Relaxed structures: P63/mmc Zr(0001) on P63mc AlN(0001)B

4 cells of Zr(0001) on 4 of AlN(0001)B, with [2-1-10] along [11-20]; the film is strained by −4.2% and −4.2% in the plane and +3.1% along its normal. The learned potential PET-MAD placed the film on the substrate, for up to three pairs of terminations. DFT then relaxed up to 6 Å on each side of the interface, with the rest of the substrate held and the rest of the film rigid, and the same atoms of each slab alone.

The interface (Al36N36Zr20), relaxed in r2SCAN+rVV10:
92
Lattice="6.2031 0 0 3.1016 5.3721 0 0 0 48" pbc="T T F"
N 3.1 5.369 7.046
Al 1.361 0.788 8.13
Al 4.839 0.787 8.129
Al 3.099 3.798 8.13
N 3.099 1.789 8.493
Al 6.2 3.582 8.756
N 6.2 1.818 8.963
N 4.672 4.463 8.965
N 7.728 4.463 8.964
Al 3.1 1.791 10.605
Al 6.202 1.767 10.829
Al 4.63 4.489 10.831
Al 7.775 4.49 10.83
N 1.576 0.911 11.354
N 4.624 0.911 11.354
N 3.1 3.551 11.355
N 6.202 3.581 11.372
Al 1.551 0.895 13.257
Al 4.652 0.895 13.257
Al 3.102 3.581 13.257
Al 6.203 3.581 13.257
N 3.102 1.791 13.846
N 6.203 1.791 13.846
N 4.652 4.477 13.846
N 7.754 4.477 13.846
Al 3.102 1.791 15.743
Al 6.203 1.791 15.743
Al 4.652 4.477 15.743
Al 7.754 4.477 15.743
N 1.551 0.895 16.332
N 4.652 0.895 16.332
N 3.102 3.581 16.332
N 6.203 3.581 16.332
Al 1.551 0.895 18.229
Al 4.652 0.895 18.229
Al 3.102 3.581 18.229
Al 6.203 3.581 18.229
N 3.102 1.791 18.818
N 6.203 1.791 18.818
N 4.652 4.477 18.818
N 7.754 4.477 18.818
Al 3.102 1.791 20.715
Al 6.203 1.791 20.715
Al 4.652 4.477 20.715
Al 7.754 4.477 20.715
N 1.551 0.895 21.304
N 4.652 0.895 21.304
N 3.102 3.581 21.304
N 6.203 3.581 21.304
Al 1.551 0.895 23.201
Al 4.652 0.895 23.201
Al 3.102 3.581 23.201
Al 6.203 3.581 23.201
N 3.103 1.791 23.801
N 6.202 1.791 23.801
N 4.652 4.475 23.801
N 7.754 4.477 23.797
Al 3.106 1.793 25.695
Al 6.2 1.793 25.696
Al 4.652 4.473 25.696
Al 7.753 4.476 25.688
N 1.552 0.896 26.265
N 4.653 0.89 26.291
N 3.097 3.584 26.291
N 6.207 3.583 26.289
Al 1.553 0.896 28.127
Al 4.651 0.834 28.193
Al 3.05 3.61 28.193
Al 6.255 3.611 28.191
N 3.097 1.788 28.803
N 6.208 1.785 28.794
N 4.65 4.484 28.794
Zr 0.024 0.014 30.502
Zr 3.098 0.008 30.486
Zr 1.556 2.679 30.487
Zr 4.653 2.687 30.464
Zr 4.639 0.874 33.12
Zr 3.087 3.559 33.121
Zr 6.18 3.552 33.106
Zr 1.545 0.875 33.197
Zr 1.55 2.683 35.823
Zr 4.652 2.683 35.823
Zr 3.101 5.37 35.823
Zr 6.203 5.37 35.823
Zr 1.545 0.889 38.485
Zr 4.647 0.889 38.485
Zr 3.096 3.575 38.485
Zr 6.197 3.575 38.485
Zr 4.619 2.675 40.97
Zr 7.72 2.675 40.97
Zr 6.169 5.361 40.97
Zr 9.271 5.361 40.97

The strained slab of P63/mmc Zr(0001) alone (Zr20), relaxed in r2SCAN+rVV10:
20
Lattice="6.2031 0 0 3.1016 5.3721 0 0 0 24" pbc="T T F"
Zr 6.198 5.362 6.764
Zr 1.588 2.697 6.98
Zr 4.638 2.69 7.041
Zr 3.093 5.349 7.044
Zr 1.586 0.884 9.434
Zr 6.229 3.603 9.433
Zr 4.63 0.881 9.467
Zr 3.117 3.582 9.603
Zr 1.562 2.685 12.212
Zr 4.664 2.685 12.212
Zr 3.113 5.371 12.212
Zr 6.214 5.371 12.212
Zr 1.557 0.891 14.874
Zr 4.658 0.891 14.874
Zr 3.108 3.577 14.874
Zr 6.209 3.577 14.874
Zr 4.63 2.677 17.358
Zr 7.732 2.677 17.358
Zr 6.181 5.363 17.358
Zr 9.283 5.363 17.358
